Relaxed structures: Cs2Sn2Cl5I

Biaxial strain was applied to Cs2Sn2Cl5I in the (001) plane. Positive strain is tensile. Indices refer to the conventional cell of the ordered crystal (Amm2). The atoms and the rest of the lattice relaxed, so that the only stress is the imposed one.

Cs2Sn2Cl5I (Amm2), relaxed in PBEsol (our DFT code):
{"group": "Amm2", "cell": {"a": 5.532, "b": 11.715, "c": 11.039}, "sites": [["Cl", "2b", 0.5, 0, 0.1976], ["Cl", "4d", 0, 0.2214, 0.2282], ["Cl", "4e", 0.5, 0.2056, 0.4639], ["Cs", "2a", 0, 0, 0.003], ["Cs", "2a", 0, 0, 0.4653], ["I", "2b", 0.5, 0, 0.7593], ["Sn", "4e", 0.5, 0.2352, 0.2292]]}

Cs2Sn2Cl5I (Amm2), relaxed in r2SCAN (our DFT code):
{"group": "Amm2", "cell": {"a": 5.586, "b": 11.868, "c": 11.36}, "sites": [["Cl", "2b", 0.5, 0, 0.2017], ["Cl", "4d", 0, 0.219, 0.2325], ["Cl", "4e", 0.5, 0.2058, 0.4543], ["Cs", "2a", 0, 0, 0.0037], ["Cs", "2a", 0, 0, 0.4664], ["I", "2b", 0.5, 0, 0.7587], ["Sn", "4e", 0.5, 0.2334, 0.2317]]}

Cs2Sn2Cl5I (Amm2), relaxed in mBEEF (VASP):
{"group": "Amm2", "cell": {"a": 5.609, "b": 11.89, "c": 11.46}, "sites": [["Cl", "2b", 0.5, 0, 0.1996], ["Cl", "4d", 0, 0.2228, 0.2295], ["Cl", "4e", 0.5, 0.2078, 0.4562], ["Cs", "2a", 0, 0, 0.0002], ["Cs", "2a", 0, 0, 0.4714], ["I", "2b", 0.5, 0, 0.7552], ["Sn", "4e", 0.5, 0.234, 0.235]]}

Cs2Sn2Cl5I (Amm2), -2% biaxial strain in the (001) plane, relaxed in HSE06 (our DFT code):
{"group": "Amm2", "cell": {"a": 5.508, "b": 11.691, "c": 11.622}, "sites": [["Cl", "2b", 0.5, 0, 0.1956], ["Cl", "4d", 0, 0.2161, 0.2352], ["Cl", "4e", 0.5, 0.2047, 0.4508], ["Cs", "2a", 0, 0, 0.003], ["Cs", "2a", 0, 0, 0.4681], ["I", "2b", 0.5, 0, 0.7634], ["Sn", "4e", 0.5, 0.2335, 0.2328]]}

Cs2Sn2Cl5I (Amm2), -2% biaxial strain in the (001) plane, relaxed in PBEsol (our DFT code):
{"group": "Amm2", "cell": {"a": 5.421, "b": 11.481, "c": 11.137}, "sites": [["Cl", "2b", 0.5, 0, 0.1982], ["Cl", "4d", 0, 0.2219, 0.2295], ["Cl", "4e", 0.5, 0.2109, 0.464], ["Cs", "2a", 0, 0, 0.0011], ["Cs", "2a", 0, 0, 0.4665], ["I", "2b", 0.5, 0, 0.7581], ["Sn", "4e", 0.5, 0.2361, 0.2283]]}

Cs2Sn2Cl5I (Amm2), -2% biaxial strain in the (001) plane, relaxed in r2SCAN (our DFT code):
{"group": "Amm2", "cell": {"a": 5.475, "b": 11.631, "c": 11.472}, "sites": [["Cl", "2b", 0.5, 0, 0.2037], ["Cl", "4d", 0, 0.2195, 0.2341], ["Cl", "4e", 0.5, 0.211, 0.4535], ["Cs", "2a", 0, 0, 0.0026], ["Cs", "2a", 0, 0, 0.4671], ["I", "2b", 0.5, 0, 0.7576], ["Sn", "4e", 0.5, 0.2347, 0.2308]]}

Cs2Sn2Cl5I (Amm2), -2% biaxial strain in the (001) plane, relaxed in mBEEF (VASP):
{"group": "Amm2", "cell": {"a": 5.497, "b": 11.652, "c": 11.608}, "sites": [["Cl", "2b", 0.5, 0, 0.2005], ["Cl", "4d", 0, 0.2226, 0.2312], ["Cl", "4e", 0.5, 0.2128, 0.4552], ["Cs", "2a", 0, 0, 0.473], ["Cs", "2a", 0, 0, 0.9987], ["I", "2b", 0.5, 0, 0.7532], ["Sn", "4e", 0.5, 0.2345, 0.2347]]}

Cs2Sn2Cl5I (Amm2), -1% biaxial strain in the (001) plane, relaxed in HSE06 (our DFT code):
{"group": "Amm2", "cell": {"a": 5.565, "b": 11.81, "c": 11.554}, "sites": [["Cl", "2b", 0.5, 0, 0.1962], ["Cl", "4d", 0, 0.2163, 0.2341], ["Cl", "4e", 0.5, 0.2031, 0.4514], ["Cs", "2a", 0, 0, 0.0037], ["Cs", "2a", 0, 0, 0.4673], ["I", "2b", 0.5, 0, 0.7632], ["Sn", "4e", 0.5, 0.233, 0.2331]]}

Cs2Sn2Cl5I (Amm2), -1% biaxial strain in the (001) plane, relaxed in PBEsol (our DFT code):
{"group": "Amm2", "cell": {"a": 5.476, "b": 11.598, "c": 11.088}, "sites": [["Cl", "2b", 0.5, 0, 0.198], ["Cl", "4d", 0, 0.2218, 0.2287], ["Cl", "4e", 0.5, 0.2082, 0.464], ["Cs", "2a", 0, 0, 0.0021], ["Cs", "2a", 0, 0, 0.4659], ["I", "2b", 0.5, 0, 0.7587], ["Sn", "4e", 0.5, 0.2357, 0.2289]]}

Cs2Sn2Cl5I (Amm2), -1% biaxial strain in the (001) plane, relaxed in r2SCAN (our DFT code):
{"group": "Amm2", "cell": {"a": 5.531, "b": 11.75, "c": 11.418}, "sites": [["Cl", "2b", 0.5, 0, 0.2028], ["Cl", "4d", 0, 0.2194, 0.2332], ["Cl", "4e", 0.5, 0.2085, 0.4539], ["Cs", "2a", 0, 0, 0.0032], ["Cs", "2a", 0, 0, 0.4666], ["I", "2b", 0.5, 0, 0.7581], ["Sn", "4e", 0.5, 0.2341, 0.2314]]}

Cs2Sn2Cl5I (Amm2), -1% biaxial strain in the (001) plane, relaxed in mBEEF (VASP):
{"group": "Amm2", "cell": {"a": 5.553, "b": 11.771, "c": 11.533}, "sites": [["Cl", "2b", 0.5, 0, 0.2003], ["Cl", "4d", 0, 0.2228, 0.2302], ["Cl", "4e", 0.5, 0.2104, 0.4557], ["Cs", "2a", 0, 0, 0.4723], ["Cs", "2a", 0, 0, 0.9995], ["I", "2b", 0.5, 0, 0.7542], ["Sn", "4e", 0.5, 0.2343, 0.2348]]}

Cs2Sn2Cl5I (Amm2), +1% biaxial strain in the (001) plane, relaxed in HSE06 (our DFT code):
{"group": "Amm2", "cell": {"a": 5.677, "b": 12.049, "c": 11.44}, "sites": [["Cl", "2b", 0.5, 0, 0.196], ["Cl", "4d", 0, 0.2152, 0.2327], ["Cl", "4e", 0.5, 0.1992, 0.4522], ["Cs", "2a", 0, 0, 0.0046], ["Cs", "2a", 0, 0, 0.4666], ["I", "2b", 0.5, 0, 0.7635], ["Sn", "4e", 0.5, 0.2314, 0.2336]]}

Cs2Sn2Cl5I (Amm2), +1% biaxial strain in the (001) plane, relaxed in PBEsol (our DFT code):
{"group": "Amm2", "cell": {"a": 5.587, "b": 11.832, "c": 10.994}, "sites": [["Cl", "2b", 0.5, 0, 0.1973], ["Cl", "4d", 0, 0.2207, 0.228], ["Cl", "4e", 0.5, 0.2032, 0.4637], ["Cs", "2a", 0, 0, 0.0038], ["Cs", "2a", 0, 0, 0.4645], ["I", "2b", 0.5, 0, 0.7598], ["Sn", "4e", 0.5, 0.2347, 0.2295]]}

Cs2Sn2Cl5I (Amm2), +1% biaxial strain in the (001) plane, relaxed in r2SCAN (our DFT code):
{"group": "Amm2", "cell": {"a": 5.643, "b": 11.987, "c": 11.319}, "sites": [["Cl", "2b", 0.5, 0, 0.2003], ["Cl", "4d", 0, 0.2181, 0.2322], ["Cl", "4e", 0.5, 0.2025, 0.4542], ["Cs", "2a", 0, 0, 0.0043], ["Cs", "2a", 0, 0, 0.4662], ["I", "2b", 0.5, 0, 0.7598], ["Sn", "4e", 0.5, 0.2325, 0.2322]]}

Cs2Sn2Cl5I (Amm2), +1% biaxial strain in the (001) plane, relaxed in mBEEF (VASP):
{"group": "Amm2", "cell": {"a": 5.665, "b": 12.008, "c": 11.398}, "sites": [["Cl", "2b", 0.5, 0, 0.1985], ["Cl", "4d", 0, 0.2226, 0.2289], ["Cl", "4e", 0.5, 0.205, 0.4565], ["Cs", "2a", 0, 0, 0.0008], ["Cs", "2a", 0, 0, 0.4707], ["I", "2b", 0.5, 0, 0.7563], ["Sn", "4e", 0.5, 0.2337, 0.2353]]}

Cs2Sn2Cl5I (Amm2), +2% biaxial strain in the (001) plane, relaxed in HSE06 (our DFT code):
{"group": "Amm2", "cell": {"a": 5.733, "b": 12.168, "c": 11.386}, "sites": [["Cl", "2b", 0.5, 0, 0.1955], ["Cl", "4d", 0, 0.2141, 0.2322], ["Cl", "4e", 0.5, 0.1969, 0.4523], ["Cs", "2a", 0, 0, 0.0048], ["Cs", "2a", 0, 0, 0.4668], ["I", "2b", 0.5, 0, 0.7637], ["Sn", "4e", 0.5, 0.2302, 0.2339]]}

Cs2Sn2Cl5I (Amm2), +2% biaxial strain in the (001) plane, relaxed in PBEsol (our DFT code):
{"group": "Amm2", "cell": {"a": 5.642, "b": 11.949, "c": 10.95}, "sites": [["Cl", "2b", 0.5, 0, 0.1968], ["Cl", "4d", 0, 0.2196, 0.2279], ["Cl", "4e", 0.5, 0.2008, 0.4634], ["Cs", "2a", 0, 0, 0.0045], ["Cs", "2a", 0, 0, 0.4637], ["I", "2b", 0.5, 0, 0.7604], ["Sn", "4e", 0.5, 0.234, 0.2298]]}

Cs2Sn2Cl5I (Amm2), +2% biaxial strain in the (001) plane, relaxed in r2SCAN (our DFT code):
{"group": "Amm2", "cell": {"a": 5.698, "b": 12.106, "c": 11.265}, "sites": [["Cl", "2b", 0.5, 0, 0.1989], ["Cl", "4d", 0, 0.217, 0.2319], ["Cl", "4e", 0.5, 0.1995, 0.4543], ["Cs", "2a", 0, 0, 0.0046], ["Cs", "2a", 0, 0, 0.4665], ["I", "2b", 0.5, 0, 0.7606], ["Sn", "4e", 0.5, 0.2314, 0.2324]]}

Cs2Sn2Cl5I (Amm2), +2% biaxial strain in the (001) plane, relaxed in mBEEF (VASP):
{"group": "Amm2", "cell": {"a": 5.721, "b": 12.127, "c": 11.371}, "sites": [["Cl", "2b", 0.5, 0, 0.1961], ["Cl", "4d", 0, 0.2194, 0.2294], ["Cl", "4e", 0.5, 0.2004, 0.4543], ["Cs", "2a", 0, 0, 0.0013], ["Cs", "2a", 0, 0, 0.4773], ["I", "2b", 0.5, 0, 0.759], ["Sn", "4e", 0.5, 0.2302, 0.2333]]}

Cs2Sn2Cl5I (Amm2), +2% biaxial strain in the (001) plane, other dimensions held, relaxed in HSE06 (our DFT code):
{"group": "Amm2", "cell": {"a": 5.733, "b": 12.168, "c": 11.488}, "sites": [["Cl", "2b", 0.5, 0, 0.1961], ["Cl", "4d", 0, 0.2133, 0.2327], ["Cl", "4e", 0.5, 0.1971, 0.4509], ["Cs", "2a", 0, 0, 0.0058], ["Cs", "2a", 0, 0, 0.4648], ["I", "2b", 0.5, 0, 0.7646], ["Sn", "4e", 0.5, 0.2302, 0.2346]]}

Cs2Sn2Cl5I (Amm2), +2% biaxial strain in the (001) plane, other dimensions held, relaxed in PBEsol (our DFT code):
{"group": "Amm2", "cell": {"a": 5.642, "b": 11.949, "c": 11.038}, "sites": [["Cl", "2b", 0.5, 0, 0.1975], ["Cl", "4d", 0, 0.2187, 0.2285], ["Cl", "4e", 0.5, 0.2015, 0.4619], ["Cs", "2a", 0, 0, 0.0052], ["Cs", "2a", 0, 0, 0.4623], ["I", "2b", 0.5, 0, 0.7605], ["Sn", "4e", 0.5, 0.2338, 0.2307]]}

Cs2Sn2Cl5I (Amm2), +2% biaxial strain in the (001) plane, other dimensions held, relaxed in r2SCAN (our DFT code):
{"group": "Amm2", "cell": {"a": 5.698, "b": 12.106, "c": 11.368}, "sites": [["Cl", "2b", 0.5, 0, 0.1997], ["Cl", "4d", 0, 0.2161, 0.2324], ["Cl", "4e", 0.5, 0.2004, 0.4529], ["Cs", "2a", 0, 0, 0.0054], ["Cs", "2a", 0, 0, 0.4648], ["I", "2b", 0.5, 0, 0.761], ["Sn", "4e", 0.5, 0.2314, 0.2331]]}

Cs2Sn2Cl5I (Amm2), +2% biaxial strain in the (001) plane, other dimensions held, relaxed in mBEEF (VASP):
{"group": "Amm2", "cell": {"a": 5.721, "b": 12.127, "c": 11.465}, "sites": [["Cl", "2b", 0.5, 0, 0.1963], ["Cl", "4d", 0, 0.2188, 0.2296], ["Cl", "4e", 0.5, 0.2007, 0.453], ["Cs", "2a", 0, 0, 0.0018], ["Cs", "2a", 0, 0, 0.4775], ["I", "2b", 0.5, 0, 0.7591], ["Sn", "4e", 0.5, 0.23, 0.2339]]}
